Relaxed structures from a DFT study of an adlayer of MoCp on Mo(111)

They can include metastable forms and reference structures, such as a clean host or a free molecule. Learned potentials proposed many of the starting structures, and made any amorphous part.

A slab (C40H40Mo116), relaxed in rev-vdW-DF2 with the first 54 atoms held:
196
Lattice="13.3588 0 0 -6.6794 11.5691 0 0 0 30" pbc="T T F"
Mo 0 2.571 6
Mo 4.453 2.571 6
Mo 8.906 2.571 6
Mo -2.226 6.427 6
Mo 2.227 6.427 6
Mo 6.679 6.427 6
Mo -4.453 10.284 6
Mo 0 10.284 6
Mo 4.453 10.284 6
Mo 2.227 1.286 6.909
Mo 6.679 1.286 6.909
Mo 11.132 1.286 6.909
Mo 0 5.142 6.909
Mo 4.453 5.142 6.909
Mo 8.906 5.142 6.909
Mo -2.226 8.998 6.909
Mo 2.226 8.998 6.909
Mo 6.679 8.998 6.909
Mo 0 0 7.818
Mo 4.453 0 7.818
Mo 8.906 0 7.818
Mo -2.227 3.856 7.818
Mo 2.226 3.856 7.818
Mo 6.679 3.856 7.818
Mo -4.453 7.713 7.818
Mo 0 7.713 7.818
Mo 4.453 7.713 7.818
Mo 0 2.571 8.727
Mo 4.453 2.571 8.727
Mo 8.906 2.571 8.727
Mo -2.226 6.427 8.727
Mo 2.227 6.427 8.727
Mo 6.679 6.427 8.727
Mo -4.453 10.284 8.727
Mo 0 10.284 8.727
Mo 4.453 10.284 8.727
Mo 2.227 1.286 9.636
Mo 6.679 1.286 9.636
Mo 11.132 1.286 9.636
Mo 0 5.142 9.636
Mo 4.453 5.142 9.636
Mo 8.906 5.142 9.636
Mo -2.226 8.998 9.636
Mo 2.226 8.998 9.636
Mo 6.679 8.998 9.636
Mo 0 0 10.545
Mo 4.453 0 10.545
Mo 8.906 0 10.545
Mo -2.227 3.856 10.545
Mo 2.226 3.856 10.545
Mo 6.679 3.856 10.545
Mo -4.453 7.713 10.545
Mo 0 7.713 10.545
Mo 4.453 7.713 10.545
Mo -4.455 10.267 11.442
Mo 0 2.58 11.471
Mo 4.468 2.589 11.488
Mo 8.89 2.593 11.48
Mo -2.225 6.422 11.462
Mo 2.244 6.422 11.465
Mo 6.674 6.419 11.485
Mo -0.001 10.281 11.464
Mo 4.449 10.267 11.474
Mo 2.229 1.258 12.327
Mo 11.094 1.283 12.346
Mo 2.231 8.986 12.338
Mo 6.682 1.302 12.372
Mo 4.457 5.141 12.42
Mo 8.914 5.149 12.4
Mo 0.006 5.164 12.36
Mo -2.216 8.983 12.365
Mo 6.685 8.992 12.365
Mo 6.656 11.566 13.248
Mo 4.46 0.012 13.252
Mo 8.9 0.009 13.273
Mo 2.252 3.839 13.292
Mo -2.219 3.872 13.296
Mo 0.012 7.711 13.289
Mo 4.478 7.692 13.345
Mo 8.914 7.695 13.291
Mo 6.651 3.874 13.374
Mo -0.015 2.564 14.115
Mo -0.024 10.284 14.134
Mo 8.888 2.623 14.176
Mo 2.235 6.442 14.165
Mo 6.728 6.438 14.192
Mo -2.195 6.451 14.218
Mo -4.413 10.22 14.164
Mo 4.412 10.253 14.173
Mo 4.459 2.561 14.275
Mo 2.157 1.176 14.95
Mo 11.113 1.296 15.034
Mo 2.256 9.005 15.02
Mo 6.716 1.281 15.1
Mo 0.05 5.129 15.064
Mo -2.193 8.994 15.075
Mo 6.681 9.059 15.094
Mo 8.939 5.136 15.164
Mo 4.442 5.23 15.292
Mo 2.047 3.863 15.882
Mo 6.604 11.426 15.853
Mo -2.093 11.533 15.929
Mo 8.793 0.065 15.964
Mo -2.186 3.936 15.957
Mo -0.053 7.765 16.036
Mo 6.723 3.826 16.096
Mo -4.356 7.686 16.095
Mo 4.587 7.791 16.077
H 4.072 2.973 16.287
C 3.577 1.967 16.542
H -0.089 11.496 16.563
Mo 8.917 2.474 16.844
Mo 2.143 6.531 16.803
Mo 6.844 6.609 16.804
Mo -4.44 10.358 16.756
Mo -2.009 6.396 16.884
C 2.138 1.895 16.975
C 1.781 9.828 17.021
C 11.575 0.73 17.092
C 12.001 2.147 17.14
H -0.296 2.39 17.181
H 1.617 2.83 17.436
C 4.925 4.523 17.516
C 2.844 8.914 17.467
H 3.902 9.284 17.547
H 5.592 11.448 17.497
C 4.384 1.239 17.57
C 4.181 5.841 17.612
C 0.558 9.311 17.639
H -0.374 9.871 17.697
C 10.297 0.654 17.845
Mo 0.308 5.094 17.781
Mo 6.909 9.283 17.805
C 2.051 0.766 17.911
Mo 6.58 1.239 17.924
H 4.319 3.713 17.94
C 11 2.868 17.983
H 8.797 7.738 18.039
C 3.409 0.281 18.14
H 4.933 2.093 18.171
C 6.249 4.777 18.166
H 3.191 5.629 18.161
C -3.483 7.241 18.288
H 3.289 11.275 18.271
C 5.054 6.751 18.37
H -2.139 3.784 18.521
H 6.87 3.963 18.549
C 2.292 8.013 18.482
C 0.883 8.248 18.511
C 10.113 1.897 18.569
H 1.311 0.797 18.701
H -2.318 9.135 18.666
C 6.221 6.05 18.825
H 9.055 5.238 18.943
H 4.67 7.63 18.863
C -2.632 8.163 19.043
H -3.012 11.217 18.983
C 9.674 6.102 19.188
H 0.185 7.818 19.218
H 2.515 3.328 19.289
H 2.85 7.619 19.328
H 12.961 0.307 19.386
H -0.024 2.379 19.354
C 1.616 3.899 19.515
H 9.799 1.972 19.605
C 0.29 3.394 19.571
H 6.923 6.362 19.594
C 6.5 10.832 19.587
H 8.807 0.148 19.76
C 7.828 0.606 19.83
C 5.509 9.842 19.832
H 4.432 9.992 19.786
C -5.579 10.242 19.814
C 7.529 2.005 19.935
C 1.579 5.26 19.919
H -4.627 10.752 19.869
H 8.219 2.838 20.001
C -0.559 4.438 20.016
H -0.159 10.366 19.963
C -0.063 11.447 19.972
C 6.124 2.127 20.104
H 2.444 5.89 20.092
C 5.579 0.811 20.156
H -1.618 4.367 20.225
C 0.231 5.591 20.22
C 6.177 8.668 20.249
C 7.569 8.887 20.192
H 4.534 0.588 20.332
H 5.578 3.054 20.268
C -2.406 7.638 20.31
C -3.061 6.374 20.401
H 8.349 8.176 20.456
H -0.138 6.533 20.61
H 5.7 7.751 20.574
H -1.835 8.113 21.109
H -3.064 5.731 21.282

A slab (C40H40Mo116), relaxed in rev-vdW-DF2 with the first 54 atoms held:
196
Lattice="13.3588 0 0 -6.6794 11.5691 0 0 0 30" pbc="T T F"
Mo 0 2.571 6
Mo 4.453 2.571 6
Mo 8.906 2.571 6
Mo -2.226 6.427 6
Mo 2.227 6.427 6
Mo 6.679 6.427 6
Mo -4.453 10.284 6
Mo 0 10.284 6
Mo 4.453 10.284 6
Mo 2.227 1.286 6.909
Mo 6.679 1.286 6.909
Mo 11.132 1.286 6.909
Mo 0 5.142 6.909
Mo 4.453 5.142 6.909
Mo 8.906 5.142 6.909
Mo -2.226 8.998 6.909
Mo 2.226 8.998 6.909
Mo 6.679 8.998 6.909
Mo 0 0 7.818
Mo 4.453 0 7.818
Mo 8.906 0 7.818
Mo -2.227 3.856 7.818
Mo 2.226 3.856 7.818
Mo 6.679 3.856 7.818
Mo -4.453 7.713 7.818
Mo 0 7.713 7.818
Mo 4.453 7.713 7.818
Mo 0 2.571 8.727
Mo 4.453 2.571 8.727
Mo 8.906 2.571 8.727
Mo -2.226 6.427 8.727
Mo 2.227 6.427 8.727
Mo 6.679 6.427 8.727
Mo -4.453 10.284 8.727
Mo 0 10.284 8.727
Mo 4.453 10.284 8.727
Mo 2.227 1.286 9.636
Mo 6.679 1.286 9.636
Mo 11.132 1.286 9.636
Mo 0 5.142 9.636
Mo 4.453 5.142 9.636
Mo 8.906 5.142 9.636
Mo -2.226 8.998 9.636
Mo 2.226 8.998 9.636
Mo 6.679 8.998 9.636
Mo 0 0 10.545
Mo 4.453 0 10.545
Mo 8.906 0 10.545
Mo -2.227 3.856 10.545
Mo 2.226 3.856 10.545
Mo 6.679 3.856 10.545
Mo -4.453 7.713 10.545
Mo 0 7.713 10.545
Mo 4.453 7.713 10.545
Mo -4.455 10.268 11.441
Mo 0 2.58 11.473
Mo 4.468 2.589 11.49
Mo 8.89 2.593 11.479
Mo -2.224 6.421 11.462
Mo 2.244 6.421 11.464
Mo 6.676 6.419 11.483
Mo -0.001 10.282 11.464
Mo 4.447 10.268 11.475
Mo 2.231 1.257 12.327
Mo 11.092 1.283 12.347
Mo 2.229 8.987 12.338
Mo 6.682 1.303 12.371
Mo 4.458 5.143 12.419
Mo 8.916 5.15 12.398
Mo 0.007 5.163 12.36
Mo -2.214 8.985 12.368
Mo 6.684 8.993 12.365
Mo 13.333 -0.001 13.248
Mo 4.464 0.012 13.259
Mo 8.892 0.009 13.278
Mo 2.255 3.838 13.293
Mo -2.219 3.872 13.296
Mo -4.442 7.697 13.288
Mo 0.011 7.711 13.286
Mo 4.48 7.692 13.34
Mo 6.651 3.876 13.371
Mo -0.015 2.56 14.117
Mo 8.888 2.618 14.176
Mo -2.193 6.449 14.217
Mo 2.235 6.437 14.163
Mo 6.729 6.439 14.189
Mo -4.415 10.219 14.161
Mo -0.029 10.287 14.153
Mo 4.409 10.257 14.174
Mo 4.464 2.567 14.274
Mo 2.16 1.174 14.951
Mo 11.112 1.296 15.039
Mo 2.254 8.997 15.006
Mo 6.71 1.275 15.107
Mo 0.051 5.127 15.066
Mo -2.186 8.998 15.079
Mo 6.678 9.061 15.09
Mo 8.943 5.143 15.158
Mo 4.444 5.232 15.29
Mo 2.045 3.858 15.885
Mo 6.602 11.426 15.856
Mo -2.081 11.551 15.932
Mo 8.777 0.044 15.984
Mo -2.185 3.933 15.958
Mo -0.052 7.761 16.033
Mo 6.73 3.832 16.096
Mo -4.35 7.691 16.091
Mo 4.588 7.788 16.078
H 4.065 2.983 16.282
C 3.583 1.962 16.515
Mo 8.922 2.506 16.818
Mo 2.145 6.527 16.802
Mo 6.845 6.621 16.8
Mo -4.435 10.362 16.751
Mo -2.008 6.392 16.885
C 2.15 1.885 16.978
C 1.781 9.769 17.001
C 11.569 0.724 17.102
C 11.997 2.14 17.151
H -0.3 2.384 17.189
H 1.639 2.815 17.448
C 4.934 4.526 17.511
C 2.843 8.866 17.469
H 5.585 11.438 17.5
H 0.931 11.542 17.457
C 4.401 1.267 17.582
C 4.184 5.841 17.61
H 3.898 9.25 17.552
C 0.555 9.287 17.646
H -0.362 9.876 17.691
Mo 0.306 5.086 17.781
Mo 6.912 9.284 17.8
C 10.291 0.649 17.851
C 2.075 0.744 17.904
Mo 6.605 1.288 17.906
H 4.332 3.716 17.941
C 10.996 2.864 17.987
H 8.801 7.733 18.037
C 3.444 0.233 18.091
C 6.259 4.793 18.155
H 3.194 5.622 18.158
H 4.72 2.073 18.296
C -3.485 7.232 18.29
H 3.275 11.274 18.285
C 5.052 6.755 18.367
H -2.141 3.778 18.529
H 6.897 3.989 18.53
C 2.283 7.994 18.503
C 0.878 8.241 18.538
C 10.096 1.898 18.56
H 1.374 0.798 18.73
H -2.322 9.123 18.689
C 6.224 6.062 18.82
H 9.048 5.225 18.924
H 4.664 7.631 18.863
H -2.963 11.218 18.969
C -2.638 8.148 19.057
C 9.667 6.086 19.179
H -0.022 2.37 19.349
H 2.518 3.32 19.288
H 2.842 7.589 19.343
H 0.179 7.821 19.25
H 13.006 0.312 19.371
C 1.618 3.89 19.514
H 9.753 1.984 19.585
C 0.292 3.384 19.569
H 6.921 6.374 19.593
C 6.528 10.835 19.581
H 8.713 0.218 19.8
C 5.521 9.863 19.829
H 4.447 10.03 19.784
C -5.56 10.226 19.807
C 7.748 0.708 19.868
C 1.581 5.248 19.924
H -4.597 10.717 19.855
C 6.509 0.015 20.014
C 7.491 2.112 19.96
H 8.207 2.925 20.011
C -0.556 4.426 20.017
H -0.297 10.504 20.008
C 6.091 2.273 20.141
H 2.447 5.876 20.099
C 5.506 0.98 20.211
H -1.615 4.355 20.228
C 0.233 5.579 20.225
C 6.17 8.68 20.248
C 7.566 8.876 20.19
H 5.57 3.219 20.274
C -2.42 7.612 20.321
H 4.449 0.79 20.365
C -3.075 6.347 20.398
H 8.335 8.152 20.452
H -0.135 6.519 20.621
H 5.679 7.77 20.576
H -1.853 8.081 21.127
H -3.084 5.698 21.274

A slab (C40H40Mo116), relaxed in rev-vdW-DF2 with the first 54 atoms held:
196
Lattice="13.3588 0 0 -6.6794 11.5691 0 0 0 30" pbc="T T F"
Mo 0 2.571 6
Mo 4.453 2.571 6
Mo 8.906 2.571 6
Mo -2.226 6.427 6
Mo 2.227 6.427 6
Mo 6.679 6.427 6
Mo -4.453 10.284 6
Mo 0 10.284 6
Mo 4.453 10.284 6
Mo 2.227 1.286 6.909
Mo 6.679 1.286 6.909
Mo 11.132 1.286 6.909
Mo 0 5.142 6.909
Mo 4.453 5.142 6.909
Mo 8.906 5.142 6.909
Mo -2.226 8.998 6.909
Mo 2.226 8.998 6.909
Mo 6.679 8.998 6.909
Mo 0 0 7.818
Mo 4.453 0 7.818
Mo 8.906 0 7.818
Mo -2.227 3.856 7.818
Mo 2.226 3.856 7.818
Mo 6.679 3.856 7.818
Mo -4.453 7.713 7.818
Mo 0 7.713 7.818
Mo 4.453 7.713 7.818
Mo 0 2.571 8.727
Mo 4.453 2.571 8.727
Mo 8.906 2.571 8.727
Mo -2.226 6.427 8.727
Mo 2.227 6.427 8.727
Mo 6.679 6.427 8.727
Mo -4.453 10.284 8.727
Mo 0 10.284 8.727
Mo 4.453 10.284 8.727
Mo 2.227 1.286 9.636
Mo 6.679 1.286 9.636
Mo 11.132 1.286 9.636
Mo 0 5.142 9.636
Mo 4.453 5.142 9.636
Mo 8.906 5.142 9.636
Mo -2.226 8.998 9.636
Mo 2.226 8.998 9.636
Mo 6.679 8.998 9.636
Mo 0 0 10.545
Mo 4.453 0 10.545
Mo 8.906 0 10.545
Mo -2.227 3.856 10.545
Mo 2.226 3.856 10.545
Mo 6.679 3.856 10.545
Mo -4.453 7.713 10.545
Mo 0 7.713 10.545
Mo 4.453 7.713 10.545
Mo 0.008 2.568 11.479
Mo 4.452 2.56 11.469
Mo 8.901 2.568 11.459
Mo -2.233 6.439 11.467
Mo 2.231 6.436 11.464
Mo 6.668 6.435 11.48
Mo -4.444 10.279 11.479
Mo -0.002 10.286 11.458
Mo 4.433 10.286 11.45
Mo 0.017 5.131 12.335
Mo 2.233 1.286 12.393
Mo 6.674 1.29 12.376
Mo 11.147 1.298 12.383
Mo 4.448 5.13 12.389
Mo 8.904 5.149 12.376
Mo -2.223 9 12.376
Mo 2.217 8.991 12.379
Mo 6.677 9.003 12.37
Mo -2.215 3.86 13.241
Mo 6.661 11.545 13.246
Mo 8.882 0.021 13.306
Mo 2.233 3.854 13.299
Mo 6.679 3.873 13.282
Mo -0.011 7.723 13.285
Mo 4.463 7.737 13.31
Mo 8.875 7.716 13.298
Mo -2.197 11.537 13.293
Mo 4.406 10.327 14.134
Mo 0.028 2.52 14.231
Mo 4.462 2.572 14.188
Mo 8.915 2.56 14.152
Mo -2.224 6.417 14.154
Mo 2.262 6.408 14.175
Mo 6.646 6.404 14.234
Mo -4.423 10.302 14.196
Mo 0.021 10.28 14.202
Mo 2.231 1.271 15.037
Mo 0.038 5.134 14.996
Mo 8.947 5.158 15.025
Mo 6.662 1.366 15.143
Mo 11.15 1.353 15.069
Mo 4.432 5.114 15.132
Mo 2.203 8.991 15.121
Mo 6.701 9.032 15.082
Mo -2.285 8.921 15.15
Mo -4.447 7.71 15.835
Mo 4.539 0.028 15.876
Mo 6.656 3.822 15.935
Mo -2.194 3.886 15.944
Mo 0.054 7.675 15.915
Mo 4.392 7.79 15.879
Mo 6.665 11.453 15.941
Mo 2.286 3.803 15.956
Mo 8.837 0.032 16.1
H -1.133 5.84 16.388
Mo -0.131 10.269 16.747
Mo 4.407 10.298 16.685
Mo 8.977 2.718 16.796
Mo 4.429 2.457 17.016
Mo 2.238 6.447 16.959
H -3.001 6.867 17.213
H -4.725 9.354 17.19
H 8.048 5.968 17.328
C 7.552 9.592 17.265
Mo 0.151 4.928 17.427
C -1.355 8.276 17.382
C -2.813 7.959 17.451
H 6.327 7.793 17.605
H -3.484 11.253 17.674
H 10.786 3.515 17.826
C -5.946 10.976 17.842
C 3.535 0.647 18.104
C 6.646 8.725 18.137
C 2.801 11.327 18.143
C 9.913 1.166 18.195
H 1.661 1.929 18.177
H -0.342 1.97 18.184
H 10.97 1.395 18.295
C -1.53 3.857 18.274
C 6.024 11.013 18.308
C 1.297 11.434 18.277
C 2.712 1.803 18.415
Mo 7.066 3.162 18.438
C 7.9 5.911 18.434
H 5.694 6.196 18.369
C 5.521 9.656 18.469
H -5.17 11.41 18.465
H 4.494 7.738 18.624
C -1.062 8.995 18.606
C 4.788 0.826 18.743
C -0.566 2.882 18.731
C 3.551 7.228 18.725
H 5.569 0.077 18.782
H 4.149 5.076 18.78
C -3.295 8.434 18.769
H 2.079 8.911 18.784
H 0.894 10.557 18.813
H 3.307 10.596 18.798
C 3.381 5.83 18.886
C 2.273 7.848 18.868
H -4.32 8.913 18.938
H 12.357 0.253 18.953
C 8.949 1.939 19.001
C 6.532 5.929 19.004
C 7.697 1.167 19.055
H 9.643 4.646 19.144
H -0.077 9.025 19.076
C 3.503 2.676 19.198
C 8.577 4.828 19.17
C 2.005 5.586 19.173
H -2.102 5.829 19.246
C 1.321 6.839 19.179
C -1.505 4.917 19.271
H 4.87 9.445 19.324
C 4.811 2.111 19.358
H 0.281 6.999 19.443
C -2.239 9.08 19.406
H 1.581 4.64 19.495
H 3.166 3.579 19.684
Mo 7.835 7.632 19.713
H 9.381 2.485 19.845
C -0.157 3.231 20.047
C 6.43 4.846 19.973
H 7.253 1.001 20.054
H 5.529 2.428 20.119
C 7.734 4.345 20.228
C -0.731 4.465 20.377
H -2.292 9.58 20.375
H 5.562 4.676 20.613
H 0.543 2.663 20.662
H 6.347 10.217 20.728
H 8.053 3.757 21.088
C 6.889 9.356 21.103
H -4.397 10.15 21.148
H -0.549 5.031 21.29
H 5.287 7.796 21.338
C -5.08 9.323 21.33
C 6.338 8.072 21.391
C 7.418 7.229 21.832
C 8.632 8.008 21.77
H -3.728 7.667 22.034
H 7.331 6.208 22.194

A slab (C40H40Mo116), relaxed in rev-vdW-DF2 with the first 54 atoms held:
196
Lattice="13.3588 0 0 -6.6794 11.5691 0 0 0 30" pbc="T T F"
Mo 0 2.571 6
Mo 4.453 2.571 6
Mo 8.906 2.571 6
Mo -2.226 6.427 6
Mo 2.227 6.427 6
Mo 6.679 6.427 6
Mo -4.453 10.284 6
Mo 0 10.284 6
Mo 4.453 10.284 6
Mo 2.227 1.286 6.909
Mo 6.679 1.286 6.909
Mo 11.132 1.286 6.909
Mo 0 5.142 6.909
Mo 4.453 5.142 6.909
Mo 8.906 5.142 6.909
Mo -2.226 8.998 6.909
Mo 2.226 8.998 6.909
Mo 6.679 8.998 6.909
Mo 0 0 7.818
Mo 4.453 0 7.818
Mo 8.906 0 7.818
Mo -2.227 3.856 7.818
Mo 2.226 3.856 7.818
Mo 6.679 3.856 7.818
Mo -4.453 7.713 7.818
Mo 0 7.713 7.818
Mo 4.453 7.713 7.818
Mo 0 2.571 8.727
Mo 4.453 2.571 8.727
Mo 8.906 2.571 8.727
Mo -2.226 6.427 8.727
Mo 2.227 6.427 8.727
Mo 6.679 6.427 8.727
Mo -4.453 10.284 8.727
Mo 0 10.284 8.727
Mo 4.453 10.284 8.727
Mo 2.227 1.286 9.636
Mo 6.679 1.286 9.636
Mo 11.132 1.286 9.636
Mo 0 5.142 9.636
Mo 4.453 5.142 9.636
Mo 8.906 5.142 9.636
Mo -2.226 8.998 9.636
Mo 2.226 8.998 9.636
Mo 6.679 8.998 9.636
Mo 0 0 10.545
Mo 4.453 0 10.545
Mo 8.906 0 10.545
Mo -2.227 3.856 10.545
Mo 2.226 3.856 10.545
Mo 6.679 3.856 10.545
Mo -4.453 7.713 10.545
Mo 0 7.713 10.545
Mo 4.453 7.713 10.545
Mo -2.218 6.432 11.442
Mo -0.005 2.563 11.459
Mo 4.44 2.564 11.471
Mo 8.902 2.578 11.457
Mo 2.229 6.432 11.462
Mo 6.688 6.437 11.488
Mo -4.455 10.283 11.487
Mo -0.008 10.271 11.473
Mo 4.465 10.287 11.461
Mo 2.212 1.276 12.373
Mo 6.664 1.29 12.377
Mo 11.125 1.276 12.366
Mo 0.011 5.142 12.357
Mo 4.478 5.146 12.377
Mo 8.89 5.149 12.39
Mo -2.236 8.986 12.372
Mo 2.254 9.005 12.38
Mo 6.689 9 12.369
Mo 8.881 0.013 13.243
Mo 0.007 0.007 13.316
Mo 6.68 3.847 13.279
Mo 2.208 3.852 13.287
Mo 11.114 3.856 13.254
Mo -4.425 7.712 13.321
Mo 0.008 7.716 13.295
Mo 4.481 7.729 13.293
Mo -2.227 11.537 13.304
Mo 4.424 2.596 14.144
Mo -2.225 6.396 14.127
Mo -0.042 2.572 14.171
Mo 8.884 2.579 14.17
Mo 2.276 6.428 14.158
Mo -4.481 10.281 14.232
Mo 0.037 10.283 14.219
Mo 4.488 10.314 14.184
Mo 6.725 6.433 14.261
Mo 4.465 5.132 15.032
Mo 2.245 1.284 15.089
Mo 6.621 1.287 15.063
Mo 11.052 1.273 15.123
Mo 8.828 5.112 15.135
Mo 0.062 5.156 15.074
Mo -2.193 9.018 15.13
Mo 2.263 8.984 15.079
Mo 6.757 8.995 15.074
Mo -2.342 11.554 15.837
Mo 2.197 3.927 15.869
Mo 6.633 3.851 15.914
Mo 11.015 3.865 15.914
Mo 0.113 7.629 15.867
Mo 4.449 7.777 15.877
Mo 2.304 11.566 15.908
Mo -0.022 0.045 16.093
Mo -4.352 7.715 16.074
H 4.858 1.861 16.448
Mo -2.191 6.34 16.635
H 7.693 1.014 16.659
Mo -0.215 2.678 16.692
Mo 4.498 10.294 16.77
Mo 2.339 6.403 16.895
Mo 8.763 2.569 17.06
C -2.396 9.68 17.235
H 3.221 2.993 17.334
C 2.763 0.745 17.395
C 5.435 1.957 17.437
C -1.268 8.725 17.439
H -0.269 9.179 17.59
Mo 7.412 9.356 17.595
C 1.444 0.066 17.748
H 4.983 4.188 17.72
H 5.121 7.113 17.684
H -2.068 10.624 17.747
C 2.586 2.178 17.784
C -3.627 9.037 17.875
C 5.593 3.313 18
C 2.895 11.298 17.987
H 6.49 0.089 18.094
H 3.598 0.233 18.147
C -3.189 7.636 18.234
C 5.825 7.821 18.175
H 11.604 0.655 18.268
C 0.536 1.108 18.278
C 6.255 1.128 18.321
C 1.223 2.389 18.297
H 7.542 6.397 18.349
C -1.721 7.635 18.297
Mo 10.748 2.689 18.36
C 6.945 3.364 18.585
H -5.112 10.859 18.567
H 0.264 5.211 18.69
C 7.077 7.328 18.672
H 1.233 10.007 18.718
C 10.634 0.395 18.768
C 7.343 2.009 18.813
C 1.2 5.731 18.844
H -3.864 9.562 18.821
C 2.485 5.124 18.914
C 1.382 7.141 18.934
C 5.498 9.022 18.904
C 2.118 10.597 18.948
H 2.736 4.073 18.988
H -1.656 5.537 18.961
C 3.45 6.15 19.049
H -3.726 7.106 19.019
H 0.616 7.901 19
H 4.539 9.548 18.953
H -0.142 0.841 19.093
H 1.015 3.086 19.108
C 2.771 7.395 19.054
Mo 4.248 1.64 19.16
H 7.268 4.21 19.192
H 4.511 5.98 19.208
H -1.181 7.327 19.193
H 3.191 8.376 19.205
H 9.083 4.996 19.285
C -2.068 4.687 19.484
H 8.007 1.676 19.608
C 9.903 4.404 19.674
C 7.488 8.206 19.724
C 6.55 9.257 19.837
C 3.823 11.539 20.132
C 2.669 10.761 20.24
C -1.311 3.755 20.255
H 8.393 8.117 20.32
H -0.233 3.743 20.371
C 9.82 3.272 20.533
H 6.602 10.095 20.53
H 1.874 0.753 20.708
H -2.615 10.683 20.814
C 4.06 0.197 20.915
H 11.193 0.188 20.942
C 2.905 1.062 20.865
H 8.911 2.806 20.9
C 11.142 2.895 20.894
C 3.357 2.408 21.101
C 5.195 1.006 21.223
H 2.736 3.297 21.181
H 2.294 10.302 21.156
H 6.222 0.654 21.296
C 4.775 2.353 21.32
H 5.423 3.209 21.498
H 11.408 2.086 21.565
